Relaxed structures: BaZrO3/BaZr0.75Sn0.25O3 on BaZr0.5Sn0.5O3(001)

Each layer is strained to the substrate's lattice, and an alloy is one ordered cell. In a superlattice, the layers' middles were held while the interfaces relaxed.

Bulk BaZrO3, strained in its (001) plane, started from a⁻a⁻c⁺ tilts (BaZrO3), relaxed in r2SCAN:
{"group": "Pnma", "cell": {"a": 5.895, "b": 8.447, "c": 5.895}, "sites": [["Ba", "4c", 0, 0.25, 0.5004], ["O", "4c", 0, 0.75, 0.9865], ["O", "8d", 0.2499, 0.507, 0.2501], ["Zr", "4a", 0, 0, 0]]}

Bulk BaZrO3, strained in its (001) plane, started from a⁻a⁻c⁻ tilts (BaZrO3), relaxed in r2SCAN:
{"group": "C2/c", "cell": {"a": 10.309, "b": 5.895, "c": 5.895, "beta": 124.88}, "sites": [["Ba", "4e", 0, 0.25, 0.75], ["O", "4e", 0, 0.2498, 0.25], ["O", "8f", 0.2499, 0.481, 0.7689], ["Zr", "4d", 0.25, 0.25, 0.5]]}

Bulk BaZr0.75Sn0.25O3, strained in its (001) plane, started from a⁻a⁻c⁻ tilts (BaZr0.75Sn0.25O3), relaxed in r2SCAN:
{"group": "P-1", "cell": {"a": 5.895, "b": 5.895, "c": 8.393, "alpha": 90.0, "beta": 90.0, "gamma": 90.0}, "sites": [["Ba", "2i", 0, 0.5, 0.2515], ["Ba", "2i", 0.5, 0, 0.2515], ["O", "2i", 0, 0.0005, 0.2506], ["O", "2i", 0.2402, 0.74, 0.0003], ["O", "2i", 0.2483, 0.2548, 0.5003], ["O", "2i", 0.2548, 0.7517, 0.4997], ["O", "2i", 0.26, 0.2402, 0.9997], ["O", "2i", 0.5, 0.4995, 0.2519], ["Sn", "1h", 0.5, 0.5, 0.5], ["Zr", "1a", 0, 0, 0], ["Zr", "1b", 0, 0, 0.5], ["Zr", "1e", 0.5, 0.5, 0]]}

A superlattice of the two layers (24 Ba, 72 O, 3 Sn and 21 Zr atoms), relaxed in r2SCAN:
120
Lattice="5.895 0 0 0 5.895 0 0.0003 -0.0006 50.5675" pbc="T T T"
Zr 2.947 2.95 0.003
Ba 2.948 0.003 2.112
O 2.948 2.945 2.118
Ba 0 2.951 2.112
O 5.894 5.892 2.096
Zr 0 0 4.194
O 1.506 1.458 4.197
O 4.436 1.506 4.198
Sn 2.948 2.948 4.198
O 1.459 4.389 4.196
O 4.389 4.436 4.196
Ba 2.948 0 6.282
Ba 0 2.947 6.282
O 2.947 2.949 6.279
O 0 5.894 6.289
Zr 0 0 8.393
O 4.362 1.415 8.391
O 1.415 1.533 8.391
Zr 2.948 2.947 8.393
O 4.48 4.361 8.394
O 1.533 4.48 8.394
O 0 0.001 10.495
Ba 2.948 0 10.503
Ba 0 2.947 10.503
O 2.948 2.946 10.507
Zr 0 0 12.589
O 1.502 1.463 12.59
O 4.432 1.502 12.59
Sn 2.948 2.947 12.589
O 1.463 4.392 12.588
O 4.393 4.432 12.588
Ba 2.948 0 14.674
Ba 0 2.947 14.674
O 2.948 2.949 14.671
O 0 5.893 14.682
Zr 0 0 16.788
O 4.359 1.412 16.786
O 1.412 1.536 16.787
Zr 2.948 2.947 16.787
O 4.483 4.358 16.788
O 1.537 4.483 16.788
O 0 0.001 18.893
Ba 2.948 0 18.9
Ba 0 2.947 18.9
O 2.948 2.946 18.903
Zr 0 0 20.989
O 1.507 1.457 20.987
O 4.437 1.506 20.987
Sn 2.948 2.947 20.986
O 1.458 4.388 20.986
O 4.388 4.437 20.986
Ba 2.948 0 23.072
Ba 0 2.947 23.073
O 2.947 2.948 23.067
O 0.001 5.894 23.089
Zr 0 0 25.197
O 4.33 1.382 25.191
O 1.383 1.565 25.192
Zr 2.948 2.947 25.183
O 4.513 4.329 25.192
O 1.566 4.512 25.193
O 0 0 27.309
Ba 2.948 0 27.302
Ba 0 2.947 27.302
O 2.948 2.947 27.298
Zr 0 0 29.422
O 1.584 1.364 29.419
O 4.531 1.584 29.42
Zr 2.948 2.947 29.418
O 1.364 4.311 29.419
O 4.311 4.531 29.42
O 0.001 0 31.536
Ba 2.948 0 31.535
Ba 0 2.947 31.535
O 2.947 2.947 31.534
Zr 0 0 33.652
O 4.309 1.361 33.651
O 1.362 1.585 33.653
Zr 2.948 2.947 33.652
O 4.534 4.309 33.651
O 1.586 4.533 33.653
Ba 2.948 0 35.766
O 5.894 0 35.766
Ba 0 2.947 35.766
O 2.949 2.947 35.766
Zr 0 0 37.881
O 1.586 1.361 37.88
O 4.534 1.585 37.882
Zr 2.948 2.947 37.881
O 1.362 4.309 37.88
O 4.309 4.533 37.882
O 0.001 -0.001 39.995
Ba 2.948 -0.001 39.995
Ba 0 2.947 39.995
O 2.947 2.947 39.995
Zr 0 0 42.109
O 4.311 1.363 42.109
O 1.363 1.584 42.11
Zr 2.948 2.947 42.11
O 4.532 4.31 42.109
O 1.585 4.531 42.11
O 0 0 44.222
Ba 2.948 0 44.224
Ba 0 2.947 44.224
O 2.948 2.947 44.225
Zr 0 0 46.336
O 1.583 1.365 46.338
O 4.53 1.582 46.339
Zr 2.948 2.948 46.34
O 1.365 4.312 46.338
O 4.313 4.529 46.338
O 0 5.892 48.446
Ba 2.948 0.003 48.454
O 2.948 2.945 48.457
Ba 0 2.95 48.454
Zr 0 0.002 50.556
O 4.331 1.382 50.561
O 1.384 1.563 50.562
O 4.512 4.329 50.561
O 1.565 4.51 50.562
